Relaxed structures: Fm-3m YB12(110) on Fm-3m MgS(100)

2 cells of YB12(110) on 6 of MgS(100), with [001] along [011]; the film is strained by +3.8% and −2.2% in the plane and +0.5% along its normal. The learned potential PET-MAD placed the film on the substrate, for up to three pairs of terminations. DFT then relaxed up to 6 Å on each side of the interface, with the rest of the substrate held and the rest of the film rigid, and the same atoms of each slab alone.

The interface (96 B, 42 Mg, 42 S and 8 Y atoms), relaxed in r2SCAN+rVV10:
188
Lattice="7.3259 0 0 0 10.9889 0 0 0 40.96" pbc="T T F"
S 1.83 1.828 6.716
S 5.493 1.828 6.716
S 1.83 5.491 6.716
S 5.493 5.491 6.716
S 1.83 9.153 6.716
S 5.493 9.153 6.716
Mg 3.66 -0.001 6.899
Mg 7.323 -0.001 6.899
Mg 3.66 3.662 6.899
Mg 7.323 3.662 6.899
Mg 3.66 7.325 6.899
Mg 7.323 7.325 6.899
Mg 1.831 1.831 9.327
Mg 5.494 1.831 9.327
Mg 1.831 5.494 9.327
Mg 5.494 5.494 9.327
Mg 1.831 9.156 9.327
Mg 5.494 9.156 9.327
S -0.001 3.66 9.407
S 3.662 3.66 9.407
S -0.001 7.323 9.407
S 3.662 7.323 9.407
S -0.001 10.986 9.407
S 3.662 10.986 9.407
Mg 0 0 11.971
Mg 3.663 0 11.971
S 1.831 1.831 11.971
S 5.494 1.831 11.971
Mg 0 3.663 11.971
Mg 3.663 3.663 11.971
S 1.831 5.494 11.971
S 5.494 5.494 11.971
Mg 0 7.326 11.971
Mg 3.663 7.326 11.971
S 1.831 9.157 11.971
S 5.494 9.157 11.971
S 0 0 14.561
S 3.663 0 14.561
Mg 1.831 1.831 14.561
Mg 5.494 1.831 14.561
S 0 3.663 14.561
S 3.663 3.663 14.561
Mg 1.831 5.494 14.561
Mg 5.494 5.494 14.561
S 0 7.326 14.561
S 3.663 7.326 14.561
Mg 1.831 9.157 14.561
Mg 5.494 9.157 14.561
Mg 0 0 17.151
Mg 3.663 0 17.151
S 1.831 1.831 17.151
S 5.494 1.831 17.151
Mg 0 3.663 17.151
Mg 3.663 3.663 17.151
S 1.831 5.494 17.151
S 5.494 5.494 17.151
Mg 0 7.326 17.151
Mg 3.663 7.326 17.151
S 1.831 9.157 17.151
S 5.494 9.157 17.151
Mg 5.494 5.535 19.64
Mg 1.831 1.944 19.716
S 3.668 3.664 19.715
S 7.321 3.664 19.715
Mg 1.831 5.498 19.746
S 0.005 7.448 19.738
S 3.658 7.448 19.738
Mg 1.831 9.161 19.677
Mg 5.494 9.202 19.701
S 0.05 0.006 19.901
S 3.613 0.006 19.901
Mg 5.494 1.883 19.854
S 5.494 5.712 22.008
S 1.831 5.488 22.174
S 5.494 1.837 22.362
Mg 0.072 7.195 22.423
Mg 3.591 7.195 22.423
Mg 0.06 0.165 22.508
Mg 3.603 0.165 22.508
Mg 3.81 3.903 22.548
Mg 7.179 3.903 22.548
S 1.831 2.135 22.664
S 1.831 9.089 22.674
S 5.494 9.123 22.868
B 1.831 8.454 24.538
B 1.831 2.629 24.608
B 4.51 9.737 24.605
B 6.478 9.737 24.605
B 4.083 5.805 24.728
B 6.905 5.805 24.729
B 4.122 0.387 24.814
B 6.866 0.388 24.814
B 4.612 4.208 24.754
B 6.376 4.208 24.754
B 0.751 6.993 25.143
B 2.911 6.993 25.143
B 0.634 1.497 25.371
B 3.028 1.497 25.371
B 0.396 3.262 25.395
B 3.266 3.262 25.395
B 0.39 8.779 25.401
B 3.273 8.779 25.401
B 5.494 5.429 25.621
B 5.494 10.803 25.575
B 1.831 4.148 25.961
B 1.831 5.919 26.024
B 1.831 9.661 25.973
B 1.831 0.443 26.116
Y 5.494 2.295 26.363
Y 5.494 7.839 26.391
B 0.743 1.407 27.232
B 2.919 1.408 27.232
B 0.618 3.302 27.17
B 3.043 3.302 27.17
B 0.796 6.902 27.19
B 2.867 6.902 27.189
B 0.594 8.799 27.152
B 3.068 8.799 27.153
B 5.494 5.354 27.304
B 5.494 10.703 27.272
B 4.165 0.54 28.096
B 6.823 0.54 28.096
B 1.831 2.463 28.125
B 4.269 4.216 28.053
B 6.719 4.216 28.052
B 4.112 6.055 28.09
B 6.877 6.055 28.091
B 1.831 7.991 28.098
B 4.249 9.693 28.063
B 6.739 9.692 28.062
B 5.494 1.455 28.937
B 5.494 6.928 28.86
B 5.494 8.749 28.949
B 5.494 3.262 28.961
Y 1.831 5.092 29.064
Y 1.831 10.585 29.061
B 1.831 2.376 29.828
B 1.831 7.871 29.828
B 4.228 0.548 29.854
B 6.76 0.549 29.856
B 4.227 4.207 29.855
B 6.761 4.208 29.851
B 4.228 6.042 29.854
B 6.76 6.044 29.856
B 4.227 9.702 29.855
B 6.761 9.702 29.851
B 0.624 1.443 30.734
B 3.039 1.443 30.732
B 0.628 3.316 30.731
B 3.036 3.315 30.732
B 5.493 5.123 30.695
B 0.624 6.938 30.734
B 3.039 6.938 30.732
B 0.628 8.81 30.731
B 3.036 8.81 30.732
B 5.493 10.617 30.695
Y 5.495 2.377 31.563
Y 5.495 7.872 31.563
B 1.833 0.54 31.737
B 1.831 4.221 31.739
B 1.833 6.035 31.737
B 1.831 9.715 31.739
B 5.494 5.118 32.337
B 5.494 10.613 32.337
B 0.5 1.46 32.584
B 3.165 1.461 32.581
B 0.506 3.294 32.584
B 3.158 3.294 32.583
B 0.5 6.954 32.584
B 3.165 6.955 32.581
B 0.506 8.789 32.584
B 3.158 8.789 32.583
B 1.831 2.368 33.289
B 1.831 7.862 33.289
B 4.462 0.538 33.422
B 6.53 0.538 33.424
B 4.454 4.212 33.424
B 6.535 4.213 33.425
B 4.462 6.032 33.422
B 6.53 6.032 33.424
B 4.454 9.707 33.424
B 6.535 9.708 33.425
Y 1.831 5.126 34.096
Y 1.831 10.62 34.096
B 5.494 1.571 34.336
B 5.495 3.18 34.333
B 5.494 7.065 34.336
B 5.495 8.675 34.333

The strained slab of Fm-3m YB12(110) alone (96 B and 8 Y atoms), relaxed in r2SCAN+rVV10:
104
Lattice="7.3259 0 0 0 10.9889 0 0 0 23.04" pbc="T T F"
B 4.623 4.455 6.661
B 6.363 4.455 6.66
B 4.623 9.949 6.661
B 6.363 9.949 6.66
B 4.077 0.536 6.782
B 6.909 0.536 6.782
B 4.077 6.03 6.782
B 6.909 6.03 6.782
B 1.83 2.984 6.898
B 1.83 8.478 6.898
B 0.707 1.663 7.268
B 2.952 1.663 7.268
B 0.707 7.157 7.268
B 2.952 7.157 7.268
B 0.349 3.534 7.369
B 3.311 3.534 7.369
B 0.349 9.028 7.369
B 3.311 9.028 7.369
B 5.493 0.148 7.619
B 5.493 5.642 7.619
B 1.83 4.364 8.026
B 1.83 9.858 8.026
B 1.83 0.624 8.129
B 1.83 6.118 8.129
Y 5.493 2.525 8.293
Y 5.493 8.02 8.293
B 0.789 1.592 9.233
B 2.871 1.593 9.232
B 0.538 3.477 9.162
B 3.121 3.478 9.163
B 0.789 7.087 9.233
B 2.871 7.087 9.232
B 0.538 8.972 9.162
B 3.121 8.972 9.163
B 5.493 0.085 9.311
B 5.493 5.579 9.311
B 4.326 4.403 10.048
B 6.66 4.403 10.047
B 4.326 9.898 10.048
B 6.66 9.897 10.047
B 4.115 0.746 10.125
B 6.872 0.746 10.126
B 1.83 2.72 10.089
B 4.115 6.241 10.125
B 6.872 6.24 10.126
B 1.83 8.215 10.089
B 5.493 1.629 10.888
B 5.493 7.124 10.888
B 5.493 3.443 10.977
Y 1.83 5.274 11.04
B 5.493 8.938 10.977
Y 1.83 10.769 11.04
B 1.83 2.585 11.84
B 1.83 8.079 11.84
B 4.227 0.757 11.867
B 6.759 0.758 11.869
B 4.226 4.416 11.867
B 6.76 4.417 11.864
B 4.227 6.251 11.867
B 6.759 6.252 11.869
B 4.226 9.911 11.867
B 6.76 9.911 11.864
B 0.623 1.652 12.746
B 3.038 1.652 12.745
B 0.627 3.524 12.744
B 3.035 3.524 12.745
B 5.492 5.332 12.708
B 0.623 7.146 12.746
B 3.038 7.146 12.745
B 0.627 9.019 12.744
B 3.035 9.018 12.745
B 5.492 10.826 12.708
Y 5.494 2.586 13.575
Y 5.494 8.081 13.575
B 1.832 0.749 13.75
B 1.832 6.244 13.75
B 1.829 4.429 13.752
B 1.829 9.924 13.752
B 5.493 5.327 14.349
B 5.493 10.822 14.349
B 0.499 1.668 14.596
B 3.163 1.669 14.594
B 0.505 3.503 14.597
B 3.156 3.503 14.595
B 0.499 7.163 14.596
B 3.163 7.164 14.594
B 0.505 8.997 14.597
B 3.156 8.998 14.595
B 1.83 2.576 15.301
B 1.83 8.071 15.301
B 4.46 0.747 15.434
B 6.529 0.747 15.436
B 4.453 4.421 15.436
B 6.534 4.422 15.437
B 4.46 6.241 15.434
B 6.529 6.241 15.436
B 4.453 9.915 15.436
B 6.534 9.916 15.437
Y 1.83 5.334 16.108
Y 1.83 10.829 16.108
B 5.493 1.779 16.349
B 5.494 3.389 16.345
B 5.493 7.274 16.349
B 5.494 8.883 16.345

The interface (96 B, 42 Mg, 42 S and 8 Y atoms), relaxed in r2SCAN+rVV10:
188
Lattice="7.3259 0 0 0 10.9889 0 0 0 40.32" pbc="T T F"
S 1.83 1.828 6.542
S 5.493 1.828 6.542
S 1.83 5.491 6.542
S 5.493 5.491 6.542
S 1.83 9.153 6.542
S 5.493 9.153 6.542
Mg 3.66 -0.001 6.725
Mg 7.323 -0.001 6.725
Mg 3.66 3.662 6.725
Mg 7.323 3.662 6.725
Mg 3.66 7.325 6.725
Mg 7.323 7.325 6.725
Mg 1.831 1.831 9.153
Mg 5.494 1.831 9.153
S -0.001 3.66 9.233
S 3.662 3.66 9.233
Mg 1.831 5.494 9.153
Mg 5.494 5.494 9.153
S -0.001 7.323 9.233
S 3.662 7.323 9.233
Mg 1.831 9.156 9.153
Mg 5.494 9.156 9.153
S -0.001 10.986 9.233
S 3.662 10.986 9.233
Mg 0 0 11.797
Mg 3.663 0 11.797
S 1.831 1.831 11.797
S 5.494 1.831 11.797
Mg 0 3.663 11.797
Mg 3.663 3.663 11.797
S 1.831 5.494 11.797
S 5.494 5.494 11.797
Mg 0 7.326 11.797
Mg 3.663 7.326 11.797
S 1.831 9.157 11.797
S 5.494 9.157 11.797
S 0 0 14.387
S 3.663 0 14.387
Mg 1.831 1.831 14.387
Mg 5.494 1.831 14.387
S 0 3.663 14.387
S 3.663 3.663 14.387
Mg 1.831 5.494 14.387
Mg 5.494 5.494 14.387
S 0 7.326 14.387
S 3.663 7.326 14.387
Mg 1.831 9.157 14.387
Mg 5.494 9.157 14.387
Mg 0 0 16.977
Mg 3.663 0 16.977
S 1.831 1.831 16.977
S 5.494 1.831 16.977
Mg 0 3.663 16.977
Mg 3.663 3.663 16.977
S 1.831 5.494 16.977
S 5.494 5.494 16.977
Mg 0 7.326 16.977
Mg 3.663 7.326 16.977
S 1.831 9.157 16.977
S 5.494 9.157 16.977
Mg 5.493 1.798 19.448
Mg 1.829 1.834 19.5
Mg 5.493 5.562 19.537
S 3.685 7.322 19.476
S 7.301 7.322 19.476
S 3.683 3.615 19.645
S 7.301 3.616 19.645
Mg 1.83 5.637 19.568
Mg 1.83 9.024 19.588
Mg 5.493 9.098 19.551
S 0.003 0.041 19.712
S 3.657 0.042 19.713
S 1.829 5.497 22.11
S 5.49 5.451 22.085
S 1.831 8.976 22.137
S 5.492 9.176 22.066
Mg 0.145 3.7 22.198
Mg 3.507 3.696 22.193
S 1.823 1.873 22.251
Mg 0.235 10.853 22.389
Mg 3.42 10.86 22.386
S 5.484 1.915 23.17
Mg 3.954 7.243 23.211
Mg 7.014 7.24 23.226
B 1.823 6.321 23.905
B 1.822 8.088 23.933
B 1.822 2.361 24.206
Y 5.482 4.442 24.545
B 1.821 0.654 24.558
Y 5.484 9.821 24.568
B 0.452 10.774 25.038
B 3.19 10.774 25.038
B 5.483 1.867 25.143
B 0.779 3.527 25.112
B 2.862 3.527 25.113
B 0.775 5.405 25.13
B 2.867 5.405 25.132
B 5.482 7.24 25.198
B 0.818 8.982 25.204
B 2.824 8.982 25.206
B 4.391 0.72 25.96
B 6.576 0.721 25.96
B 4.143 2.611 26.047
B 6.824 2.611 26.047
B 4.185 6.263 26.007
B 6.781 6.263 26.004
B 1.821 10.188 26.037
B 4.124 8.062 26.094
B 6.842 8.062 26.094
B 1.82 4.463 26.187
Y 1.82 1.719 26.945
B 5.484 3.545 26.924
B 5.484 5.319 26.871
Y 1.82 7.116 27
B 5.483 8.988 26.96
B 5.484 10.763 26.993
B 4.312 0.781 27.844
B 6.656 0.783 27.843
B 4.227 2.627 27.833
B 6.739 2.629 27.833
B 1.821 10.127 27.777
B 1.82 4.496 27.854
B 4.33 6.268 27.864
B 6.637 6.269 27.863
B 4.208 8.13 27.876
B 6.758 8.132 27.877
B 0.603 3.522 28.718
B 3.036 3.52 28.716
B 0.529 5.37 28.705
B 3.113 5.368 28.706
B 0.653 9.03 28.679
B 2.986 9.029 28.677
B 0.528 10.893 28.696
B 3.114 10.892 28.697
B 5.483 1.79 28.77
B 5.483 7.291 28.784
B 1.823 0.789 29.613
B 1.819 2.543 29.61
Y 5.483 4.414 29.615
B 1.823 6.283 29.613
B 1.819 8.038 29.61
Y 5.483 9.908 29.615
B 5.482 1.798 30.496
B 0.652 3.506 30.525
B 2.989 3.508 30.52
B 0.483 5.343 30.457
B 3.158 5.344 30.46
B 5.482 7.292 30.496
B 0.652 9.001 30.525
B 2.989 9.002 30.52
B 0.483 10.837 30.457
B 3.158 10.838 30.46
B 4.381 0.72 31.345
B 6.587 0.721 31.34
B 1.819 4.64 31.296
B 4.381 6.215 31.345
B 6.587 6.215 31.34
B 1.819 10.135 31.296
B 4.171 2.577 31.4
B 6.798 2.574 31.403
B 4.171 8.071 31.4
B 6.798 8.068 31.403
Y 1.821 1.647 32.199
Y 1.821 7.142 32.199
B 5.483 3.435 32.441
B 5.486 5.185 32.361
B 5.483 8.929 32.441
B 5.486 10.679 32.361
B 1.819 4.764 33.01
B 1.819 10.258 33.01
B 4.017 2.645 33.212
B 6.951 2.65 33.219
B 4.017 8.139 33.212
B 6.951 8.144 33.219
B 4.487 0.752 33.336
B 6.475 0.751 33.338
B 4.487 6.246 33.336
B 6.475 6.246 33.338
B 0.299 5.113 33.725
B 3.334 5.117 33.737
B 0.299 10.608 33.725
B 3.334 10.611 33.737
B 5.485 2.155 33.754
B 5.485 7.649 33.754
B 0.96 3.551 33.884
B 2.686 3.554 33.886
B 0.96 9.045 33.884
B 2.686 9.049 33.886

The strained slab of Fm-3m YB12(110) alone (96 B and 8 Y atoms), relaxed in r2SCAN+rVV10:
104
Lattice="7.3259 0 0 0 10.9889 0 0 0 23.04" pbc="T T F"
Y 5.476 4.279 6.69
Y 5.476 9.773 6.69
B 1.815 0.58 6.987
B 1.807 2.232 6.974
B 1.815 6.074 6.987
B 1.807 7.726 6.974
B 0.43 5.207 7.413
B 3.198 5.206 7.413
B 0.43 10.701 7.413
B 3.198 10.7 7.413
B 5.477 1.917 7.469
B 5.477 7.411 7.469
B 0.826 3.518 7.58
B 2.802 3.517 7.583
B 0.826 9.012 7.58
B 2.802 9.011 7.583
B 4.484 0.66 8.21
B 6.469 0.659 8.21
B 4.484 6.154 8.21
B 6.469 6.154 8.21
B 4.111 2.502 8.386
B 6.843 2.501 8.387
B 1.815 4.717 8.408
B 4.111 7.997 8.386
B 6.843 7.995 8.387
B 1.815 10.211 8.408
B 5.477 3.428 9.182
B 5.477 8.922 9.182
B 5.477 5.18 9.267
B 5.477 10.675 9.267
Y 1.815 1.609 9.44
Y 1.815 7.103 9.44
B 1.814 4.566 10.128
B 1.814 10.06 10.128
B 4.328 0.727 10.162
B 6.627 0.728 10.161
B 4.179 2.579 10.161
B 6.776 2.58 10.161
B 4.328 6.222 10.162
B 6.627 6.223 10.161
B 4.179 8.073 10.161
B 6.776 8.074 10.161
B 0.653 3.498 11.011
B 2.974 3.497 11.01
B 0.509 5.347 11.031
B 3.121 5.346 11.032
B 0.653 8.992 11.011
B 2.974 8.992 11.01
B 0.509 10.842 11.031
B 3.121 10.841 11.032
B 5.477 1.783 11.083
B 5.477 7.277 11.083
B 1.817 0.747 11.953
B 1.812 2.501 11.95
Y 5.476 4.372 11.955
B 1.817 6.241 11.953
B 1.812 7.996 11.95
Y 5.476 9.866 11.955
B 5.476 1.756 12.836
B 0.477 5.301 12.796
B 3.151 5.302 12.8
B 5.476 7.25 12.836
B 0.477 10.795 12.796
B 3.151 10.796 12.8
B 0.645 3.464 12.865
B 2.983 3.466 12.86
B 0.645 8.959 12.865
B 2.983 8.96 12.86
B 1.813 4.598 13.636
B 1.813 10.093 13.636
B 4.374 0.678 13.684
B 6.58 0.679 13.68
B 4.164 2.535 13.74
B 6.792 2.532 13.743
B 4.374 6.173 13.684
B 6.58 6.173 13.68
B 4.164 8.029 13.74
B 6.792 8.026 13.743
Y 1.814 1.605 14.539
Y 1.814 7.1 14.539
B 5.48 5.143 14.7
B 5.48 10.637 14.7
B 5.476 3.393 14.781
B 5.476 8.887 14.781
B 1.812 4.722 15.35
B 1.812 10.216 15.35
B 4.011 2.603 15.552
B 6.945 2.608 15.559
B 4.011 8.097 15.552
B 6.945 8.102 15.559
B 4.481 0.71 15.675
B 6.469 0.71 15.678
B 4.481 6.204 15.675
B 6.469 6.204 15.678
B 5.478 2.113 16.094
B 0.293 5.071 16.064
B 3.327 5.075 16.077
B 5.478 7.607 16.094
B 0.293 10.566 16.064
B 3.327 10.57 16.077
B 0.953 3.509 16.224
B 2.68 3.512 16.226
B 0.953 9.003 16.224
B 2.68 9.007 16.226

The interface (96 B, 42 Mg, 42 S and 8 Y atoms), relaxed in r2SCAN+rVV10:
188
Lattice="7.3259 0 0 0 10.9889 0 0 0 43.2" pbc="T T F"
S 1.83 1.828 7.423
S 5.493 1.828 7.423
S 1.83 5.491 7.423
S 5.493 5.491 7.423
S 1.83 9.153 7.423
S 5.493 9.153 7.423
Mg 3.66 -0.001 7.607
Mg 7.323 -0.001 7.607
Mg 3.66 3.662 7.607
Mg 7.323 3.662 7.607
Mg 3.66 7.325 7.607
Mg 7.323 7.325 7.607
Mg 1.831 1.831 10.035
Mg 5.494 1.831 10.035
Mg 1.831 5.494 10.035
Mg 5.494 5.494 10.035
Mg 1.831 9.156 10.035
Mg 5.494 9.156 10.035
S -0.001 3.66 10.115
S 3.662 3.66 10.115
S -0.001 7.323 10.115
S 3.662 7.323 10.115
S -0.001 10.986 10.115
S 3.662 10.986 10.115
Mg 0 0 12.678
Mg 3.663 0 12.678
S 1.831 1.831 12.678
S 5.494 1.831 12.678
Mg 0 3.663 12.678
Mg 3.663 3.663 12.678
S 1.831 5.494 12.678
S 5.494 5.494 12.678
Mg 0 7.326 12.678
Mg 3.663 7.326 12.678
S 1.831 9.157 12.678
S 5.494 9.157 12.678
S 0 0 15.269
S 3.663 0 15.269
Mg 1.831 1.831 15.269
Mg 5.494 1.831 15.269
S 0 3.663 15.269
S 3.663 3.663 15.269
Mg 1.831 5.494 15.269
Mg 5.494 5.494 15.269
S 0 7.326 15.269
S 3.663 7.326 15.269
Mg 1.831 9.157 15.269
Mg 5.494 9.157 15.269
Mg 0 0 17.859
Mg 3.663 0 17.859
S 1.831 1.831 17.859
S 5.494 1.831 17.859
Mg 0 3.663 17.859
Mg 3.663 3.663 17.859
S 1.831 5.494 17.859
S 5.494 5.494 17.859
Mg 0 7.326 17.859
Mg 3.663 7.326 17.859
S 1.831 9.157 17.859
S 5.494 9.157 17.859
Mg 5.465 1.831 20.348
Mg 5.437 5.548 20.42
S 0.031 7.327 20.392
S 3.646 7.322 20.425
Mg 5.427 9.107 20.411
S 3.674 0.003 20.517
S 7.302 0.005 20.472
Mg 1.868 1.827 20.513
S 3.675 3.664 20.546
S 7.304 3.658 20.484
Mg 1.877 5.513 20.516
Mg 1.887 9.142 20.515
Mg 7.295 7.333 22.839
Mg 0.099 0.076 22.984
Mg 0.088 3.567 23.012
S 5.63 5.387 22.975
S 5.622 9.279 22.952
S 1.848 1.825 23.083
S 5.371 1.805 23.16
S 1.7 9.146 23.244
S 1.681 5.507 23.271
Mg 3.508 3.814 23.387
Mg 3.516 10.841 23.455
Mg 2.949 7.325 24.444
B 5.215 6.481 24.486
B 5.213 8.188 24.459
B 5.642 0.961 24.94
B 5.565 2.742 24.872
B 4.429 3.808 25.624
B 4.345 5.536 25.628
B 6.245 7.404 25.617
B 4.322 9.116 25.609
B 6.739 1.949 25.691
B 4.503 10.849 25.669
B 3.298 2.683 26.401
Y 6.947 4.621 26.424
B 3.284 0.947 26.456
Y 6.967 10.115 26.478
B 3.282 6.442 26.711
B 3.278 8.227 26.671
B 6.908 7.416 27.17
B 2.018 0.006 27.283
B 6.978 2.013 27.343
B 1.963 5.471 27.294
B 2.034 9.246 27.34
B 4.599 0.072 27.423
B 2.168 3.712 27.373
B 4.427 3.687 27.425
B 4.628 5.506 27.395
B 4.586 9.273 27.372
B 0.708 6.399 28.094
B 0.786 0.925 28.159
B 5.836 0.958 28.227
B 5.866 6.4 28.185
B 0.788 8.329 28.174
B 5.802 8.366 28.218
B 0.947 2.786 28.275
B 5.675 2.808 28.289
B 3.321 4.764 28.277
B 3.326 10.167 28.269
Y 3.302 1.841 29.054
Y 3.308 7.383 29.134
B 6.976 0.036 29.216
B 6.97 3.731 29.155
B 6.972 5.499 29.209
B 6.972 9.261 29.23
B 0.913 6.532 29.946
B 5.721 1.012 30.042
B 0.921 1.058 29.973
B 0.904 2.846 30.041
B 5.698 2.827 30.043
B 3.313 4.702 29.96
B 5.714 6.492 30.026
B 0.918 8.326 30.001
B 5.682 8.312 30.019
B 3.313 10.168 29.956
B 2.115 0.122 30.807
B 2.115 5.617 30.807
B 4.516 0.102 30.886
B 6.961 1.945 30.905
B 4.508 3.729 30.906
B 2.088 3.758 30.899
B 4.516 5.596 30.886
B 6.961 7.439 30.905
B 4.508 9.224 30.906
B 2.088 9.253 30.899
B 3.317 2.74 31.821
Y 6.935 4.62 31.773
B 3.317 8.235 31.821
Y 6.935 10.115 31.773
B 3.299 0.947 31.941
B 3.299 6.441 31.941
B 1.899 5.47 32.513
B 1.899 10.964 32.513
B 6.97 2.036 32.585
B 6.97 7.53 32.585
B 4.65 0.047 32.703
B 2.18 3.689 32.715
B 4.65 5.542 32.703
B 2.18 9.183 32.715
B 4.429 3.732 32.807
B 4.429 9.226 32.807
B 0.696 0.936 33.349
B 0.696 6.431 33.349
B 5.932 0.941 33.548
B 0.994 2.736 33.535
B 3.208 4.971 33.527
B 5.932 6.436 33.548
B 0.994 8.23 33.535
B 3.208 10.466 33.527
B 5.738 2.821 33.613
B 5.738 8.316 33.613
Y 3.393 2.002 34.431
Y 3.393 7.497 34.431
B 7.017 0.013 34.526
B 6.956 3.648 34.468
B 7.017 5.508 34.526
B 6.956 9.143 34.468
B 1.089 0.957 35.114
B 1.089 6.452 35.114
B 2.433 5.242 35.194
B 2.433 10.736 35.194
B 0.985 2.72 35.348
B 0.985 8.215 35.348
B 0.752 4.578 35.458
B 0.752 10.072 35.458
B 2.122 3.783 35.862
B 2.122 9.277 35.862

The strained slab of Fm-3m YB12(110) alone (96 B and 8 Y atoms), relaxed in r2SCAN+rVV10:
104
Lattice="7.3259 0 0 0 10.9889 0 0 0 24" pbc="T T F"
B 5.729 6.337 6.745
B 5.732 0.844 6.75
B 4.384 7.249 7.148
B 4.382 1.745 7.151
B 4.595 5.224 7.206
B 6.024 7.788 7.24
B 4.61 8.993 7.244
B 4.59 10.723 7.201
B 6.02 2.297 7.252
B 4.614 3.492 7.251
B 3.289 2.655 8
B 3.291 8.154 8.003
B 3.297 0.709 8.079
Y 6.998 4.527 8.099
B 3.299 6.206 8.075
Y 6.991 10.013 8.101
B 6.825 2 8.923
B 2.012 5.432 8.876
B 6.825 7.482 8.916
B 2.158 9.087 8.946
B 2.006 10.922 8.872
B 2.17 3.59 8.952
B 4.647 5.37 9.036
B 4.65 10.864 9.035
B 4.423 3.598 9.114
B 4.439 9.098 9.108
B 0.708 0.85 9.706
B 0.714 6.346 9.705
B 5.844 0.835 9.824
B 0.906 2.727 9.833
B 5.837 6.33 9.825
B 0.898 8.223 9.83
B 3.276 4.645 9.915
B 3.276 10.137 9.911
B 5.605 2.703 9.98
B 5.615 8.202 9.973
Y 3.271 1.737 10.687
Y 3.272 7.237 10.684
B 6.95 3.636 10.758
B 6.965 5.422 10.81
B 6.951 9.132 10.771
B 6.965 10.918 10.817
B 5.701 0.925 11.648
B 0.885 0.958 11.578
B 0.885 2.753 11.647
B 3.293 4.623 11.598
B 0.884 6.45 11.577
B 5.703 6.417 11.648
B 0.888 8.246 11.646
B 3.293 10.117 11.596
B 5.681 2.748 11.696
B 5.678 8.24 11.693
B 2.095 0.044 12.441
B 2.095 5.539 12.441
B 4.496 0.024 12.519
B 6.941 1.867 12.539
B 2.068 3.681 12.533
B 4.488 3.652 12.54
B 4.496 5.519 12.519
B 6.941 7.362 12.539
B 4.488 9.146 12.54
B 2.068 9.175 12.533
Y 6.916 4.543 13.406
Y 6.916 10.037 13.406
B 3.297 2.662 13.455
B 3.297 8.157 13.455
B 3.279 0.869 13.574
B 3.279 6.364 13.574
B 1.879 5.392 14.147
B 1.879 10.886 14.147
B 6.95 1.958 14.219
B 6.95 7.452 14.219
B 2.161 3.611 14.348
B 4.63 5.464 14.336
B 2.161 9.106 14.348
B 4.63 10.959 14.336
B 4.41 3.655 14.441
B 4.41 9.149 14.441
B 0.676 0.859 14.982
B 0.676 6.353 14.982
B 5.912 0.864 15.182
B 0.974 2.659 15.168
B 5.718 2.744 15.247
B 3.188 4.894 15.161
B 5.912 6.358 15.182
B 0.974 8.153 15.168
B 5.718 8.238 15.247
B 3.188 10.388 15.161
Y 3.374 1.925 16.064
B 6.936 3.571 16.101
Y 3.374 7.419 16.064
B 6.936 9.065 16.101
B 6.997 5.43 16.16
B 6.997 10.925 16.16
B 1.07 0.879 16.747
B 1.07 6.374 16.747
B 2.414 5.164 16.827
B 2.414 10.659 16.827
B 0.965 2.643 16.982
B 0.965 8.137 16.982
B 0.732 4.5 17.091
B 0.732 9.995 17.091
B 2.103 3.705 17.496
B 2.103 9.199 17.496
